Relaxed structures: Y7Co2Te2

In Y7Co2Te2, one Te atom in 6 (8-fold site) was replaced by P, S or Se. All runs used one cell of 33 atoms, in which the atoms and the lattice relaxed.

Y7Co2Te2 (Imm2), relaxed in HSE06:
{"group": "Imm2", "cell": {"a": 3.83, "b": 15.721, "c": 9.6}, "sites": [["Co", "4d", 0, 0.2392, 0.0843], ["Te", "2a", 0, 0, 0.3383], ["Te", "2b", 0, 0.5, 0.2387], ["Y", "2a", 0, 0, 0.998], ["Y", "4d", 0, 0.1327, 0.5831], ["Y", "4d", 0, 0.3116, 0.3779], ["Y", "4d", 0, 0.3556, 0.7251]]}

P substituting for Te (8-fold site) in Y7Co2Te2 (Imm2), 1 in 6, relaxed in r2SCAN:
{"group": "Imm2", "cell": {"a": 11.611, "b": 15.493, "c": 9.491}, "sites": [["Co", "4d", 0, 0.2417, 0.4091], ["Co", "8e", 0.1679, 0.2615, 0.9048], ["P", "2b", 0, 0.5, 0.5831], ["Te", "2a", 0, 0, 0.6694], ["Te", "4c", 0.1647, 0, 0.0719], ["Te", "4c", 0.1675, 0.5, 0.1681], ["Y", "2a", 0, 0, 0.3331], ["Y", "4c", 0.1614, 0.5, 0.8235], ["Y", "4d", 0, 0.1336, 0.9171], ["Y", "4d", 0, 0.3186, 0.7129], ["Y", "4d", 0, 0.3539, 0.0623], ["Y", "8e", 0.1575, 0.3751, 0.4247], ["Y", "8e", 0.1653, 0.1884, 0.2141], ["Y", "8e", 0.1669, 0.1482, 0.5644]]}

P substituting for Te (8-fold site) in Y7Co2Te2 (Imm2), 1 in 6, relaxed in PBEsol:
{"group": "Imm2", "cell": {"a": 11.426, "b": 15.33, "c": 9.302}, "sites": [["Co", "4d", 0, 0.2408, 0.4079], ["Co", "8e", 0.1681, 0.2615, 0.9023], ["P", "2b", 0, 0.5, 0.5824], ["Te", "2a", 0, 0, 0.6695], ["Te", "4c", 0.1645, 0, 0.0704], ["Te", "4c", 0.1677, 0.5, 0.166], ["Y", "2a", 0, 0, 0.3349], ["Y", "4c", 0.1617, 0.5, 0.8251], ["Y", "4d", 0, 0.1335, 0.9166], ["Y", "4d", 0, 0.32, 0.7129], ["Y", "4d", 0, 0.3522, 0.0652], ["Y", "8e", 0.1576, 0.3752, 0.4234], ["Y", "8e", 0.1652, 0.1866, 0.2143], ["Y", "8e", 0.1668, 0.1499, 0.5682]]}

P substituting for Te (8-fold site) in Y7Co2Te2 (Imm2), 1 in 6, relaxed in HSE06:
{"group": "Imm2", "cell": {"a": 11.504, "b": 15.536, "c": 9.54}, "sites": [["Co", "4d", 0, 0.2426, 0.2487], ["Co", "8e", 0.1676, 0.262, 0.7535], ["P", "2b", 0, 0.5, 0.0841], ["Te", "2a", 0, 0, 0.9965], ["Te", "4c", 0.1644, 0, 0.5956], ["Te", "4c", 0.1675, 0.5, 0.4971], ["Y", "2a", 0, 0, 0.3364], ["Y", "4c", 0.1615, 0.5, 0.8458], ["Y", "4d", 0, 0.1339, 0.7511], ["Y", "4d", 0, 0.3163, 0.9555], ["Y", "4d", 0, 0.3562, 0.6085], ["Y", "8e", 0.1575, 0.3753, 0.2426], ["Y", "8e", 0.1651, 0.1906, 0.4544], ["Y", "8e", 0.167, 0.1454, 0.1072]]}

S substituting for Te (8-fold site) in Y7Co2Te2 (Imm2), 1 in 6, relaxed in r2SCAN:
{"group": "Imm2", "cell": {"a": 11.567, "b": 15.556, "c": 9.481}, "sites": [["Co", "4d", 0, 0.2421, 0.4117], ["Co", "8e", 0.1679, 0.26, 0.9046], ["S", "2b", 0, 0.5, 0.5822], ["Te", "2a", 0, 0, 0.6693], ["Te", "4c", 0.1662, 0, 0.0721], ["Te", "4c", 0.167, 0.5, 0.1693], ["Y", "2a", 0, 0, 0.3335], ["Y", "4c", 0.1613, 0.5, 0.8247], ["Y", "4d", 0, 0.1332, 0.9165], ["Y", "4d", 0, 0.3171, 0.7131], ["Y", "4d", 0, 0.354, 0.0613], ["Y", "8e", 0.1609, 0.3723, 0.4229], ["Y", "8e", 0.1656, 0.1876, 0.214], ["Y", "8e", 0.1671, 0.1482, 0.5648]]}

S substituting for Te (8-fold site) in Y7Co2Te2 (Imm2), 1 in 6, relaxed in PBEsol:
{"group": "Imm2", "cell": {"a": 11.384, "b": 15.38, "c": 9.294}, "sites": [["Co", "4d", 0, 0.241, 0.2582], ["Co", "8e", 0.168, 0.2605, 0.7644], ["S", "2b", 0, 0.5, 0.0854], ["Te", "2a", 0, 0, 0.9971], ["Te", "4c", 0.1658, 0, 0.5962], ["Te", "4c", 0.1676, 0.5, 0.4993], ["Y", "2a", 0, 0, 0.3313], ["Y", "4c", 0.1615, 0.5, 0.8404], ["Y", "4d", 0, 0.1333, 0.7505], ["Y", "4d", 0, 0.3191, 0.953], ["Y", "4d", 0, 0.3524, 0.6016], ["Y", "8e", 0.1603, 0.3728, 0.2447], ["Y", "8e", 0.1658, 0.1859, 0.4526], ["Y", "8e", 0.1668, 0.1498, 0.0983]]}

S substituting for Te (8-fold site) in Y7Co2Te2 (Imm2), 1 in 6, relaxed in HSE06:
{"group": "Imm2", "cell": {"a": 11.456, "b": 15.623, "c": 9.528}, "sites": [["Co", "4d", 0, 0.243, 0.2457], ["Co", "8e", 0.168, 0.26, 0.7516], ["S", "2b", 0, 0.5, 0.0857], ["Te", "2a", 0, 0, 0.9971], ["Te", "4c", 0.1658, 0, 0.5959], ["Te", "4c", 0.167, 0.5, 0.4958], ["Y", "2a", 0, 0, 0.3364], ["Y", "4c", 0.1613, 0.5, 0.8455], ["Y", "4d", 0, 0.1335, 0.752], ["Y", "4d", 0, 0.3142, 0.955], ["Y", "4d", 0, 0.3564, 0.6093], ["Y", "8e", 0.1609, 0.3721, 0.2445], ["Y", "8e", 0.1659, 0.1897, 0.4552], ["Y", "8e", 0.1671, 0.1452, 0.1075]]}

Se substituting for Te (8-fold site) in Y7Co2Te2 (Imm2), 1 in 6, relaxed in r2SCAN:
{"group": "Imm2", "cell": {"a": 11.574, "b": 15.592, "c": 9.514}, "sites": [["Co", "4d", 0, 0.2408, 0.2557], ["Co", "8e", 0.1675, 0.2607, 0.7611], ["Se", "2b", 0, 0.5, 0.0891], ["Te", "2a", 0, 0, 0.9966], ["Te", "4c", 0.1666, 0, 0.594], ["Te", "4c", 0.1668, 0.5, 0.4966], ["Y", "2a", 0, 0, 0.3329], ["Y", "4c", 0.1636, 0.5, 0.8381], ["Y", "4d", 0, 0.133, 0.7497], ["Y", "4d", 0, 0.3157, 0.9536], ["Y", "4d", 0, 0.3538, 0.6051], ["Y", "8e", 0.1629, 0.3706, 0.2456], ["Y", "8e", 0.1658, 0.1873, 0.4528], ["Y", "8e", 0.1669, 0.1477, 0.1025]]}

Se substituting for Te (8-fold site) in Y7Co2Te2 (Imm2), 1 in 6, relaxed in PBEsol:
{"group": "Imm2", "cell": {"a": 11.388, "b": 15.418, "c": 9.327}, "sites": [["Co", "4d", 0, 0.2397, 0.4077], ["Co", "8e", 0.1675, 0.2613, 0.9031], ["Se", "2b", 0, 0.5, 0.5764], ["Te", "2a", 0, 0, 0.6701], ["Te", "4c", 0.1663, 0, 0.0709], ["Te", "4c", 0.1672, 0.5, 0.1688], ["Y", "2a", 0, 0, 0.3356], ["Y", "4c", 0.1637, 0.5, 0.8302], ["Y", "4d", 0, 0.1331, 0.9165], ["Y", "4d", 0, 0.3176, 0.7135], ["Y", "4d", 0, 0.3523, 0.0654], ["Y", "8e", 0.1626, 0.3708, 0.4201], ["Y", "8e", 0.166, 0.1856, 0.2139], ["Y", "8e", 0.1667, 0.1492, 0.5677]]}

Se substituting for Te (8-fold site) in Y7Co2Te2 (Imm2), 1 in 6, relaxed in HSE06:
{"group": "Imm2", "cell": {"a": 11.464, "b": 15.655, "c": 9.557}, "sites": [["Co", "4d", 0, 0.2417, 0.2466], ["Co", "8e", 0.1675, 0.2604, 0.7513], ["Se", "2b", 0, 0.5, 0.0901], ["Te", "2a", 0, 0, 0.9962], ["Te", "4c", 0.1664, 0, 0.5952], ["Te", "4c", 0.1669, 0.5, 0.4955], ["Y", "2a", 0, 0, 0.3358], ["Y", "4c", 0.1636, 0.5, 0.841], ["Y", "4d", 0, 0.1332, 0.7513], ["Y", "4d", 0, 0.3133, 0.9553], ["Y", "4d", 0, 0.3561, 0.6091], ["Y", "8e", 0.1629, 0.3704, 0.2466], ["Y", "8e", 0.166, 0.1893, 0.4551], ["Y", "8e", 0.167, 0.145, 0.1076]]}
